Relaxed point defects in W4SeTe7 (P63mc)

Each is one defect in a periodic cell, named by the atoms that it adds and removes. Nearby atoms may have rearranged, and its site needn't be the most stable one. Unless it was free, the lattice is the bulk crystal's, which may come from another functional.

One Se vacancy (Se5Te42W24, charge -1, atomic moments summing to 0.9 μB), relaxed in r2SCAN+rVV10:
71
Lattice="10.521 6.0743 0 0 12.1485 0 0 0 14.1693" pbc="T T T"
Te 10.488 10.153 1.499
Te 7.009 4.059 1.693
Te 3.495 10.125 1.692
Te 7.004 10.136 1.734
Te 8.754 13.154 1.745
Te 1.713 1.033 1.78
Te 3.491 4.068 1.755
Te 1.765 7.025 1.808
Te 5.256 7.086 1.791
Te 8.826 7.113 1.809
Te -0.001 10.132 1.794
Te 5.263 13.157 1.761
W 3.505 2.037 3.546
W 0.064 2.315 3.525
W 1.589 4.844 3.507
W 8.87 11.048 3.456
W 5.299 5.022 3.567
W 8.703 5.037 3.57
W 7.027 8.134 3.557
W 3.503 8.169 3.569
W 1.81 11.12 3.57
W 5.211 11.11 3.555
W 10.501 14.147 3.558
W 7.004 14.224 3.554
Se 3.512 10.132 5.188
Se 7.009 16.189 5.183
Te 1.721 1.092 5.345
Te 1.716 6.959 5.305
Te 8.845 7.182 5.318
Te 7.089 10.147 5.338
Te 8.782 13.07 5.323
Te 5.256 13.161 5.35
Te 3.44 4.036 5.358
Te 5.264 7.092 5.351
Te 10.517 16.195 5.353
Te 7.018 8.101 8.748
Te 3.51 14.174 8.748
Te 0.003 2.027 8.832
Te 1.754 5.06 8.83
Te 5.258 5.064 8.82
Te 8.772 5.066 8.814
Te 0.002 8.097 8.75
Te 3.507 8.095 8.812
Te 1.752 11.141 8.816
Te 5.266 11.136 8.823
Te 8.77 11.136 8.823
Te 7.019 14.17 8.819
W 3.514 3.997 10.618
W 7.02 4.052 10.621
W 1.72 7.114 10.618
W 5.302 7.113 10.613
W 8.726 7.106 10.618
W 0.003 10.081 10.613
W 3.504 10.119 10.622
W 7.023 10.075 10.618
W 10.519 10.128 10.638
W 1.806 13.181 10.618
W 5.222 13.189 10.616
W 8.812 13.181 10.617
Se 0.002 8.104 12.216
Se 7.013 8.098 12.219
Se 3.512 14.172 12.224
Te 0.003 2.011 12.422
Te 1.768 5.068 12.423
Te 5.258 5.068 12.422
Te 3.51 8.094 12.427
Te 1.749 11.139 12.425
Te 5.265 11.139 12.418
Te 8.757 11.145 12.428
Te 7.016 14.17 12.421
Te 8.775 17.213 12.427

One Te vacancy (Se6Te41W24, charge -2), relaxed in r2SCAN+rVV10:
71
Lattice="10.521 6.0743 0 0 12.1485 0 0 0 14.1693" pbc="T T T"
Te 3.516 10.126 1.629
Te 7.001 16.183 1.633
Te 1.721 1.115 1.741
Te 3.424 4.025 1.702
Te 1.695 6.922 1.827
Te 5.257 7.088 1.774
Te 8.861 7.206 1.804
Te 7.132 10.144 1.753
Te 8.795 13.04 1.776
Te 5.25 13.159 1.769
Te 10.515 16.216 1.782
W 5.283 4.973 3.516
W 8.648 5.048 3.526
W 3.478 8.19 3.525
W 1.861 11.146 3.52
W 5.223 11.076 3.527
W 7.022 14.228 3.532
W 3.487 2.068 3.556
W 0.109 2.382 3.569
W 1.592 4.757 3.598
W 7.021 8.162 3.554
W 10.468 14.146 3.555
W 8.877 11.038 3.668
Se 6.991 4.045 5.15
Se 3.508 10.128 5.153
Te 1.715 1.038 5.325
Te 1.754 7.009 5.276
Te 5.241 7.071 5.286
Te 8.833 7.123 5.274
Te -0.001 10.161 5.281
Te 5.257 13.151 5.307
Te 3.5 4.066 5.371
Te 7 10.146 5.38
Se 10.477 10.167 5.405
Te 8.738 13.155 5.364
Te 3.507 14.172 8.74
Te 0.002 2.016 8.822
Te 1.762 5.065 8.822
Te 5.259 5.065 8.83
Te 8.77 5.064 8.822
Te 0.003 8.101 8.754
Te 3.507 8.096 8.822
Te 7.014 8.096 8.753
Te 1.753 11.138 8.827
Te 5.261 11.136 8.833
Te 8.759 11.142 8.813
Te 7.014 14.172 8.829
W 3.508 3.989 10.621
W 7.019 4.052 10.634
W 1.717 7.111 10.623
W 5.302 7.117 10.626
W 8.726 7.109 10.623
W 0 10.078 10.624
W 3.504 10.118 10.635
W 7.028 10.075 10.622
W 10.517 10.127 10.612
W 1.808 13.189 10.622
W 5.21 13.193 10.622
W 8.815 13.175 10.621
Se 3.505 2.026 12.236
Se 0 8.097 12.224
Se 7.018 8.102 12.228
Te 0.003 2.03 12.424
Te 1.75 5.057 12.424
Te 5.251 5.065 12.429
Te 8.774 5.069 12.436
Te 3.504 8.089 12.439
Te 1.746 11.145 12.432
Te 5.271 11.14 12.426
Te 8.772 11.135 12.433
Te 7.017 14.162 12.429

One Te vacancy (Se6Te41W24, charge -1, atomic moments summing to 0.9 μB), relaxed in r2SCAN+rVV10:
71
Lattice="10.521 6.0743 0 0 12.1485 0 0 0 14.1693" pbc="T T T"
Te 3.407 4.033 1.742
Te 7.01 4.047 1.655
Te 5.266 7.095 1.75
Te 3.506 10.127 1.651
Te 1.712 1.116 1.753
Te 1.699 6.94 1.798
Te 8.857 7.203 1.787
Te 7.121 10.144 1.765
Te 8.799 13.05 1.775
Te 5.253 13.163 1.751
Te 10.516 16.189 1.75
W 5.283 5.02 3.521
W 8.709 5.049 3.523
W 3.49 8.156 3.523
W 1.803 11.133 3.52
W 5.219 11.106 3.53
W 7.012 14.219 3.533
W 3.496 2.039 3.561
W 0.067 2.327 3.586
W 1.562 4.839 3.599
W 7.03 8.135 3.551
W 10.497 14.142 3.552
W 8.9 11.041 3.65
Se 7.006 4.058 5.126
Se 3.496 10.125 5.127
Te 1.712 1.032 5.33
Te 3.484 4.072 5.348
Te 1.759 7.026 5.304
Te 5.25 7.083 5.308
Te 8.823 7.114 5.302
Te 5.264 13.155 5.332
Te 10.519 16.209 5.309
Te 7.005 10.143 5.365
Se 10.488 10.148 5.387
Te 8.746 13.151 5.359
Te 0.002 2.017 8.822
Te 1.762 5.065 8.822
Te 5.26 5.065 8.829
Te 8.77 5.063 8.825
Te 0.002 8.101 8.757
Te 3.508 8.097 8.823
Te 7.014 8.097 8.757
Te 1.752 11.137 8.827
Te 5.261 11.136 8.83
Te 8.759 11.142 8.814
Te 3.509 14.172 8.754
Te 7.015 14.172 8.828
W 3.509 4 10.622
W 7.017 4.051 10.633
W 1.718 7.109 10.623
W 5.301 7.111 10.625
W 8.73 7.109 10.623
W 0.002 10.078 10.624
W 3.505 10.12 10.633
W 7.024 10.078 10.621
W 10.518 10.126 10.613
W 1.798 13.184 10.621
W 5.22 13.187 10.623
W 8.811 13.177 10.621
Se 3.505 2.026 12.225
Se 0 8.096 12.221
Se 7.017 8.101 12.223
Te 0.002 2.03 12.424
Te 1.75 5.058 12.425
Te 5.252 5.065 12.43
Te 8.775 5.068 12.432
Te 3.505 8.09 12.434
Te 1.746 11.144 12.431
Te 5.27 11.138 12.426
Te 8.772 11.135 12.43
Te 7.018 14.164 12.428

One W vacancy (Se6Te42W23, charge -4), relaxed in r2SCAN+rVV10:
71
Lattice="10.521 6.0743 0 0 12.1485 0 0 0 14.1693" pbc="T T T"
Te 3.523 10.112 1.627
Te 1.674 13.082 1.643
Te 6.979 4.046 1.692
Te 1.73 7.133 1.688
Te 8.699 7.073 1.672
Te 7.014 10.141 1.726
Te 8.736 13.165 1.742
Te 0.078 4.019 1.777
Te 5.224 7.063 1.806
Te 10.47 16.192 1.756
Te 5.195 13.216 1.86
Te 3.516 3.888 1.995
W 8.66 5.096 3.54
W 10.414 7.978 3.52
W 7.038 8.134 3.543
W 3.421 8.182 3.54
W 1.827 11.049 3.474
W 5.212 11.02 3.537
W 8.773 11.134 3.543
W 5.392 5.046 3.631
W 1.806 5.222 3.55
W 10.511 14.134 3.551
W 7.103 14.283 3.588
Se 0.078 3.999 5.029
Te 1.869 1.089 5.128
Se 3.484 10.141 5.153
Se 7.061 16.212 5.228
Te 5.236 7.144 5.337
Te 0.004 10.171 5.29
Te 5.244 13.17 5.332
Te 3.541 4.149 5.431
Te 1.746 7.142 5.415
Te 8.732 7.088 5.392
Te 7.01 10.146 5.361
Te 8.775 13.147 5.38
Te 0.014 2.019 8.804
Te 1.761 5.061 8.792
Te 5.263 5.059 8.797
Te 0 8.104 8.756
Te 3.513 8.1 8.834
Te 7.017 8.103 8.759
Te 1.757 11.146 8.808
Te 5.268 11.146 8.795
Te 8.769 11.138 8.835
Te 3.508 14.171 8.752
Te 7.009 14.169 8.793
Te 8.774 17.209 8.838
W 0.027 4.042 10.625
W 3.512 4.022 10.606
W 1.71 7.088 10.616
W 5.315 7.094 10.615
W 8.743 7.125 10.621
W 0.023 10.076 10.621
W 3.518 10.149 10.626
W 6.995 10.085 10.623
W 1.786 13.174 10.624
W 5.245 13.175 10.613
W 8.795 13.203 10.621
W 7.002 16.18 10.627
Se 3.514 2.029 12.202
Se 0.004 8.095 12.219
Se 7.017 8.101 12.219
Te 0.008 2.022 12.444
Te 1.772 5.059 12.444
Te 5.251 5.058 12.437
Te 3.511 8.094 12.41
Te 1.755 11.142 12.447
Te 8.77 11.14 12.417
Te 5.267 11.155 12.449
Te 7.005 14.164 12.449
Te 8.773 17.211 12.416

One W vacancy (Se6Te42W23, charge -2), relaxed in r2SCAN+rVV10:
71
Lattice="10.521 6.0743 0 0 12.1485 0 0 0 14.1693" pbc="T T T"
Te 7.044 4.066 1.641
Te 3.515 10.087 1.633
Te 1.741 7.109 1.729
Te 5.267 7.119 1.73
Te 8.737 7.089 1.727
Te 6.997 10.182 1.739
Te 8.711 13.153 1.743
Te 10.492 16.17 1.72
Te 0.078 4.014 1.757
Te 1.749 13.042 1.785
Te 3.612 4.049 1.874
Te 5.002 13.317 1.944
W 8.72 5.052 3.534
W 10.492 8.014 3.536
W 3.488 8.148 3.537
W 6.996 8.15 3.546
W 1.798 10.932 3.531
W 5.15 11.05 3.537
W 8.789 11.124 3.548
W 10.478 14.165 3.549
W 7.045 14.324 3.549
W 1.819 5.141 3.552
W 5.47 5.127 3.557
Se 0.077 4.006 5.067
Se 3.507 10.079 5.181
Te 1.798 13.062 5.238
Te 5.021 13.314 5.169
Se 7.071 16.227 5.199
Te 3.63 4.107 5.298
Te 1.748 7.117 5.369
Te 5.262 7.135 5.363
Te 8.746 7.085 5.354
Te 6.983 10.187 5.354
Te 8.71 13.156 5.357
Te 10.495 16.186 5.357
Te 0.01 2.018 8.813
Te 3.506 2.027 8.755
Te 1.766 5.06 8.812
Te 5.265 5.064 8.817
Te 0.002 8.097 8.759
Te 3.514 8.095 8.833
Te 7.02 8.102 8.759
Te 1.757 11.138 8.816
Te 5.265 11.142 8.822
Te 8.774 11.135 8.831
Te 7.013 14.171 8.821
Te 8.776 17.211 8.833
W 0.018 4.042 10.629
W 3.516 4.012 10.62
W 1.717 7.098 10.622
W 5.313 7.1 10.624
W 8.741 7.118 10.623
W 0.018 10.075 10.623
W 3.509 10.129 10.63
W 7.018 10.079 10.625
W 1.792 13.177 10.622
W 5.224 13.185 10.622
W 8.809 13.184 10.624
W 7.012 16.196 10.632
Se 3.507 2.028 12.218
Se 0.004 8.095 12.223
Se 7.021 8.101 12.224
Te 0.011 2.016 12.44
Te 1.771 5.06 12.439
Te 5.258 5.064 12.439
Te 3.512 8.09 12.422
Te 1.753 11.14 12.438
Te 5.269 11.145 12.432
Te 8.774 11.136 12.429
Te 7.013 14.165 12.434
Te 8.78 17.214 12.423

One W vacancy (Se6Te42W23, charge -3, atomic moments summing to 0.6 μB), relaxed in r2SCAN+rVV10:
71
Lattice="10.521 6.0743 0 0 12.1485 0 0 0 14.1693" pbc="T T T"
Te 3.513 10.105 1.644
Te 7.021 4.057 1.662
Te 1.734 7.128 1.713
Te 8.713 7.084 1.709
Te 6.999 10.166 1.733
Te 8.724 13.158 1.738
Te 10.491 16.193 1.738
Te 0.077 4.014 1.755
Te 5.248 7.099 1.751
Te 1.745 13.077 1.772
Te 3.575 4.008 1.896
Te 5.103 13.261 1.873
W 8.698 5.067 3.538
W 1.813 5.176 3.544
W 10.457 7.998 3.527
W 6.999 8.143 3.545
W 3.467 8.16 3.539
W 1.807 10.979 3.531
W 5.182 11.044 3.543
W 8.787 11.125 3.54
W 10.485 14.164 3.546
W 5.433 5.098 3.577
W 7.068 14.297 3.559
Se 0.081 4.002 5.043
Se 3.506 10.097 5.177
Te 5.126 13.25 5.237
Se 7.061 16.216 5.201
Te 1.782 13.116 5.26
Te 10.5 16.209 5.342
Te 3.579 4.115 5.352
Te 1.741 7.128 5.379
Te 5.246 7.128 5.356
Te 8.731 7.088 5.367
Te 7.001 10.168 5.359
Te 8.739 13.149 5.363
Te 0.012 2.019 8.807
Te 3.507 2.026 8.75
Te 1.765 5.059 8.804
Te 5.265 5.06 8.806
Te 0.002 8.099 8.758
Te 3.514 8.096 8.831
Te 7.02 8.102 8.759
Te 1.759 11.14 8.809
Te 5.266 11.144 8.811
Te 8.773 11.135 8.832
Te 7.012 14.169 8.81
Te 8.776 17.21 8.832
W 0.021 4.042 10.629
W 3.515 4.014 10.614
W 1.717 7.095 10.619
W 5.313 7.097 10.619
W 8.744 7.119 10.621
W 0.02 10.078 10.62
W 3.514 10.135 10.628
W 7.011 10.083 10.623
W 1.791 13.176 10.619
W 5.231 13.182 10.618
W 8.804 13.189 10.622
W 7.011 16.191 10.628
Se 3.509 2.028 12.212
Se 0.005 8.096 12.219
Se 7.021 8.101 12.22
Te 0.012 2.016 12.443
Te 1.773 5.06 12.441
Te 5.256 5.061 12.438
Te 3.513 8.092 12.419
Te 1.755 11.142 12.44
Te 5.268 11.149 12.439
Te 8.772 11.137 12.425
Te 7.011 14.165 12.437
Te 8.778 17.213 12.42

One W vacancy (Se6Te42W23, charge -1, atomic moments summing to 0.8 μB), loosely relaxed in r2SCAN+rVV10:
71
Lattice="10.521 6.0743 0 0 12.1485 0 0 0 14.1693" pbc="T T T"
Te 7.037 16.208 1.637
Te 0.072 4.013 1.742
Te 1.755 7.108 1.726
Te 5.261 7.124 1.729
Te 8.722 7.083 1.72
Te 3.514 10.116 1.656
Te 7.008 10.17 1.731
Te 8.728 13.149 1.742
Te 10.487 16.168 1.717
Te 1.703 13.041 1.756
Te 3.607 4.033 1.892
Te 5.041 13.297 1.918
W 8.714 5.046 3.531
W 10.472 8.019 3.529
W 6.988 8.141 3.549
W 3.493 8.16 3.541
W 1.766 10.959 3.54
W 5.197 11.084 3.543
W 8.793 11.113 3.545
W 10.498 14.159 3.549
W 1.801 5.135 3.554
W 5.465 5.125 3.554
W 7.055 14.31 3.552
Se 0.07 4.002 5.075
Se 3.51 10.113 5.168
Te 1.765 13.069 5.247
Te 5.077 13.325 5.18
Se 7.066 16.223 5.195
Te 3.619 4.102 5.301
Te 1.758 7.117 5.375
Te 5.257 7.129 5.37
Te 8.738 7.077 5.358
Te 7 10.174 5.368
Te 8.733 13.147 5.357
Te 10.478 16.178 5.361
Te 0.01 2.019 8.816
Te 3.506 2.026 8.757
Te 1.765 5.059 8.816
Te 5.265 5.063 8.821
Te 0.003 8.097 8.76
Te 3.514 8.095 8.834
Te 7.019 8.101 8.761
Te 1.755 11.139 8.815
Te 5.267 11.144 8.822
Te 8.773 11.136 8.832
Te 7.014 14.171 8.824
Te 8.775 17.211 8.836
W 0.016 4.043 10.629
W 3.516 4.01 10.62
W 1.716 7.1 10.622
W 5.314 7.102 10.625
W 8.74 7.118 10.623
W 0.018 10.075 10.623
W 3.51 10.132 10.627
W 7.018 10.08 10.623
W 1.793 13.176 10.622
W 5.224 13.185 10.622
W 8.811 13.185 10.623
W 7.012 16.195 10.633
Se 3.507 2.027 12.218
Se 0.005 8.096 12.223
Se 7.021 8.102 12.224
Te 0.009 2.017 12.437
Te 1.77 5.06 12.436
Te 5.256 5.064 12.438
Te 3.512 8.094 12.42
Te 1.754 11.138 12.434
Te 5.269 11.144 12.431
Te 8.772 11.137 12.427
Te 7.014 14.164 12.432
Te 8.78 17.213 12.421

One interstitial Se atom (Se7Te42W24, charge -2), relaxed in r2SCAN+rVV10:
73
Lattice="10.521 6.0743 0 0 12.1485 0 0 0 14.1693" pbc="T T T"
Te 0.009 4.008 1.558
Te 3.472 4.001 1.608
Te 5.242 7.087 1.607
Te 8.773 7.08 1.606
Te 0.017 10.087 1.609
Te 3.464 10.075 1.554
Te 5.224 13.1 1.58
Te 8.789 13.104 1.582
Te 7.011 16.174 1.565
Te 1.758 7.037 1.693
Te 7.003 10.076 1.664
Te 1.739 13.119 1.699
W 7.003 14.08 3.35
W 5.206 5.055 3.379
W 7.009 8.012 3.44
W 3.535 8.13 3.449
W 5.157 11.083 3.406
W 8.842 11.083 3.408
W 3.546 14.153 3.444
W 10.476 14.156 3.438
W 8.802 17.21 3.387
W 1.71 4.95 3.452
W 10.467 8.131 3.451
W 1.776 11.029 3.454
Se 7.004 16.169 4.77
Se 3.502 10.09 5.061
Se 10.505 10.092 5.062
Te 1.75 7.043 5.218
Te 7 10.095 5.189
Te 1.747 13.125 5.219
Te 5.278 13.088 5.223
Te 8.743 13.091 5.217
Te 3.52 4.018 5.265
Te 5.25 7.04 5.259
Te 8.76 7.043 5.268
Te 10.493 16.168 5.266
Se 7.016 15.087 7.095
Te 0.004 8.133 8.607
Te 3.536 2.051 8.741
Te 7.02 8.097 8.812
Te 0.005 2.057 8.897
Te 5.3 5.088 8.917
Te 5.252 11.123 8.885
Te 8.717 11.199 8.941
Te 1.815 5.093 9.002
Te 8.783 5.105 8.985
Te 3.496 8.054 8.961
Te 1.695 11.173 8.987
Te 7.036 14.127 9.389
W 1.877 1.201 10.69
W 3.671 3.907 10.724
W 5.387 7.074 10.736
W 8.732 7.2 10.729
W 1.493 7.261 10.695
W 6.951 10.018 10.703
W 3.537 10.131 10.695
W 10.475 10.132 10.696
W 10.464 15.958 10.718
W 6.993 4.229 10.828
W 4.971 13.11 10.758
W 9.188 13.268 10.761
Te 1.798 5.096 12.4
Te 3.478 8.073 12.441
Se 7.024 8.112 12.365
Te 1.719 11.187 12.408
Te 0.033 2.07 12.499
Se 3.486 2.055 12.455
Te 8.849 5.12 12.533
Te 5.245 11.085 12.536
Te 8.725 11.165 12.477
Te 7.032 14.135 12.457
Te 5.239 5.106 12.612
Se 0.069 8.151 12.604

One interstitial Te atom (Se6Te43W24, charge -2), relaxed in r2SCAN+rVV10:
73
Lattice="10.521 6.0743 0 0 12.1485 0 0 0 14.1693" pbc="T T T"
Te 6.985 4.041 1.566
Te 3.469 10.126 1.562
Te 10.489 10.11 1.566
Te 1.797 7.037 1.941
Te 8.807 7.04 1.934
Te 6.996 10.166 1.946
Te 10.498 16.237 1.944
Te 5.231 7.087 2.017
Te 8.737 13.157 2.019
Te 1.616 0.956 2.147
Te 3.485 4.245 2.075
Te 5.423 13.034 2.066
W 1.42 4.899 3.728
W 5.568 4.856 3.726
W 8.486 4.906 3.682
W 0.083 8.129 3.696
W 7.094 8.134 3.697
W 3.426 8.459 3.683
W 10.393 8.473 3.73
W 2.009 10.867 3.724
W 4.971 10.918 3.727
W 9.027 10.911 3.684
W 3.6 14.218 3.7
W 6.958 14.54 3.727
Te 1.726 1.008 5.381
Te 3.494 4.106 5.441
Te 1.812 7.04 5.439
Te 8.801 7.02 5.449
Te 5.221 7.095 5.375
Te 7.007 10.179 5.436
Te 5.309 13.103 5.444
Te 8.744 13.141 5.377
Te 10.478 16.247 5.434
Se 7.022 4.055 5.614
Se 3.474 10.087 5.62
Se 10.463 10.128 5.625
Te 1.717 5.096 8.64
Te 5.309 5.099 8.629
Te 0.011 8.1 8.64
Te 7.025 8.101 8.641
Te 10.481 8.114 8.637
Te 1.747 11.089 8.634
Te 5.273 11.08 8.639
Te 7.072 14.198 8.63
Te 3.515 14.174 8.669
Te 3.515 8.085 8.894
Te 8.758 11.146 8.894
Te 8.788 17.216 8.905
W 3.521 4.251 10.418
W 1.59 13.059 10.426
W 5.451 13.059 10.418
W 0.155 3.961 10.538
W 5.446 7.016 10.548
W 6.873 10.007 10.549
W 3.511 10.296 10.54
W 8.804 13.35 10.545
W 6.869 16.113 10.541
W 1.592 7.016 10.551
W 8.753 7.273 10.555
W 0.16 10.008 10.555
Se 3.519 14.175 11.567
Se 0.008 8.096 12.211
Te 3.515 8.099 12.224
Se 7.021 8.098 12.212
Te 8.77 11.14 12.219
Te 8.771 17.209 12.228
Te 0.047 2.003 12.396
Te 1.8 5.039 12.387
Te 5.228 5.042 12.393
Te 1.76 11.182 12.398
Te 5.269 11.177 12.389
Te 6.99 14.151 12.39
Te 3.526 2.073 14.019

One interstitial Te atom (Se6Te43W24, charge -1, atomic moments summing to 0.8 μB), relaxed in r2SCAN+rVV10:
73
Lattice="10.521 6.0743 0 0 12.1485 0 0 0 14.1693" pbc="T T T"
Te 6.995 4.048 1.553
Te 3.486 10.124 1.552
Te 10.493 10.125 1.552
Te 1.799 7.047 1.942
Te 8.813 7.049 1.94
Te 10.509 16.236 1.95
Te 5.235 7.08 1.997
Te 7 10.172 1.953
Te 8.733 13.151 1.998
Te 1.598 0.942 2.125
Te 3.488 4.243 2.072
Te 5.422 13.055 2.064
W 1.416 4.9 3.723
W 5.575 4.871 3.718
W 8.481 4.899 3.676
W 0.054 8.112 3.693
W 7.074 8.124 3.693
W 3.461 8.45 3.679
W 10.438 8.488 3.726
W 2.036 10.897 3.718
W 4.964 10.928 3.722
W 9.039 10.935 3.683
W 3.56 14.196 3.697
W 6.998 14.547 3.721
Te 1.72 1.002 5.397
Te 3.498 4.1 5.431
Te 8.811 7.033 5.433
Te 1.813 7.052 5.432
Te 5.223 7.087 5.381
Te 7.011 10.179 5.428
Te 5.311 13.12 5.434
Te 8.739 13.138 5.39
Te 10.494 16.248 5.418
Se 7.029 4.066 5.613
Se 3.487 10.091 5.617
Se 10.477 10.138 5.627
Te 1.719 5.094 8.65
Te 5.303 5.097 8.642
Te 0.006 8.095 8.644
Te 7.021 8.099 8.644
Te 10.479 8.112 8.644
Te 1.748 11.086 8.639
Te 5.271 11.081 8.646
Te 7.069 14.191 8.642
Te 3.514 14.173 8.681
Te 3.513 8.083 8.893
Te 8.759 11.142 8.894
Te 8.785 17.215 8.896
W 3.518 4.246 10.432
W 1.591 13.058 10.429
W 5.445 13.058 10.431
W 0.15 3.962 10.543
W 3.51 10.287 10.543
W 6.874 16.113 10.543
W 1.594 7.019 10.554
W 5.437 7.018 10.552
W 8.75 7.263 10.553
W 0.15 10.008 10.551
W 6.877 10.009 10.551
W 8.8 13.34 10.55
Se 3.515 14.172 11.582
Se 0.007 8.096 12.209
Te 3.513 8.098 12.232
Se 7.022 8.097 12.209
Te 8.769 11.137 12.228
Te 8.771 17.208 12.23
Te 0.041 1.998 12.394
Te 1.794 5.043 12.393
Te 5.232 5.045 12.397
Te 1.753 11.174 12.394
Te 5.269 11.169 12.392
Te 6.991 14.151 12.394
Te 3.437 2.034 14.044

One interstitial W atom (Se6Te42W25, charge +4, atomic moments summing to 1.9 μB), loosely relaxed in r2SCAN+rVV10:
73
Lattice="10.521 6.0743 0 0 12.1485 0 0 0 14.1693" pbc="T T T"
Te 1.736 7.059 1.743
Te 8.751 7.054 1.749
Te 3.5 10.066 1.686
Te 10.479 10.078 1.651
Te 1.719 13.109 1.737
Te 5.23 13.11 1.713
Te 8.744 13.113 1.73
Te 10.512 16.166 1.731
Te 3.464 4.012 1.806
Te 5.233 6.982 1.825
Te 6.974 10.062 1.751
Te 6.998 16.152 1.751
W 1.586 5.035 3.549
W 1.777 11.068 3.544
W 5.193 11.089 3.536
W 8.779 11.07 3.534
W 3.469 14.078 3.544
W 6.987 14.099 3.537
W 10.496 14.148 3.549
W 7.002 8.044 3.58
W 3.473 8.102 3.574
W 10.499 8.115 3.551
W 8.789 17.188 3.566
W 5.265 4.939 3.666
Se 3.493 10.09 5.145
Se 7.109 16.098 5.097
Se 10.442 10.083 5.157
Te 3.313 3.977 5.319
Te 6.988 10.095 5.344
Te 8.755 13.092 5.349
Te 1.709 7.074 5.369
Te 5.231 7.063 5.387
Te 8.775 7.071 5.378
Te 0.028 10.087 5.365
Te 1.709 13.097 5.363
Te 5.222 13.101 5.398
W 5.421 3.364 6.817
Te 3.574 2.088 8.709
Te 7.045 8.154 8.734
Te 0.015 2.056 8.84
Te 1.773 5.094 8.808
Te 8.792 5.1 8.811
Te 0.031 8.135 8.762
Te 3.517 8.158 8.806
Te 1.758 11.179 8.816
Te 5.279 11.175 8.823
Te 8.795 11.168 8.806
Te 6.987 14.237 8.824
Te 5.269 5.092 8.937
W 1.837 1.069 10.613
W 3.464 4.007 10.639
W 0.032 4.108 10.618
W 1.758 7.127 10.609
W 8.717 7.125 10.615
W 5.324 7.225 10.61
W 0.008 10.129 10.616
W 7.053 10.124 10.604
W 3.51 10.169 10.617
W 5.225 13.227 10.627
W 8.826 13.207 10.6
W 7.087 16.228 10.659
Se 3.518 2.048 12.24
Se 0.019 8.125 12.194
Se 7.034 8.157 12.222
Te 0.017 2.048 12.395
Te 1.767 5.106 12.449
Te 5.262 5.123 12.392
Te 3.522 8.145 12.429
Te 1.758 11.186 12.423
Te 5.285 11.17 12.409
Te 8.789 11.187 12.422
Te 7.036 14.188 12.429
Te 8.802 5.107 12.457

One interstitial W atom (Se6Te42W25, charge +2), relaxed in r2SCAN+rVV10:
73
Lattice="10.521 6.0743 0 0 12.1485 0 0 0 14.1693" pbc="T T T"
Te 6.872 3.975 1.537
Te 3.64 10.048 1.517
Te 10.515 10.285 1.533
Te 3.46 4.062 1.724
Te 1.785 7.116 1.712
Te 5.26 7.052 1.724
Te 7.043 10.145 1.719
Te 5.248 13.12 1.712
Te 8.734 13.195 1.728
Te 1.796 1.049 1.75
Te 8.729 7.105 1.76
Te 10.51 16.149 1.75
W 0.002 2.502 3.527
W 5.268 4.992 3.527
W 1.679 5.09 3.526
W 0.015 8.042 3.54
W 6.957 8.139 3.537
W 3.537 8.159 3.528
W 2.178 10.891 3.527
W 5.225 11.081 3.527
W 8.829 11.157 3.526
W 3.565 14.197 3.541
W 6.945 14.224 3.526
W 8.361 16.974 3.529
W 0.016 12.144 3.556
Te 1.798 1.06 5.348
Se 6.845 3.96 5.258
Te 3.46 4.077 5.339
Te 5.251 7.047 5.337
Te 8.718 7.111 5.334
Se 3.665 10.033 5.28
Te 7.043 10.154 5.342
Se 10.513 10.314 5.262
Te 8.722 13.189 5.332
Te 10.498 16.14 5.347
Te 1.792 7.109 5.351
Te 5.259 13.116 5.351
Te 0.002 2.022 8.822
Te 3.508 2.024 8.752
Te 1.758 5.064 8.82
Te 5.258 5.063 8.818
Te 8.771 5.064 8.823
Te 0.002 8.101 8.751
Te 3.513 8.096 8.82
Te 7.018 8.098 8.75
Te 1.752 11.138 8.819
Te 5.267 11.135 8.821
Te 8.766 11.141 8.818
Te 7.016 14.171 8.82
W 3.513 4.001 10.611
W 7.014 4.05 10.619
W 0.001 4.051 10.618
W 1.716 7.112 10.611
W 5.31 7.108 10.611
W 8.729 7.111 10.616
W 0.007 10.077 10.615
W 3.508 10.124 10.619
W 7.023 10.073 10.611
W 1.799 13.181 10.615
W 5.222 13.185 10.611
W 8.813 13.184 10.611
Se 0.003 8.099 12.213
Se 7.016 8.099 12.216
Se 3.51 14.173 12.213
Te 0.003 2.02 12.417
Te 1.763 5.067 12.408
Te 5.254 5.066 12.413
Te 3.512 8.089 12.408
Te 1.751 11.139 12.42
Te 5.274 11.139 12.407
Te 8.762 11.143 12.412
Te 7.016 14.164 12.409
Te 8.774 17.212 12.416
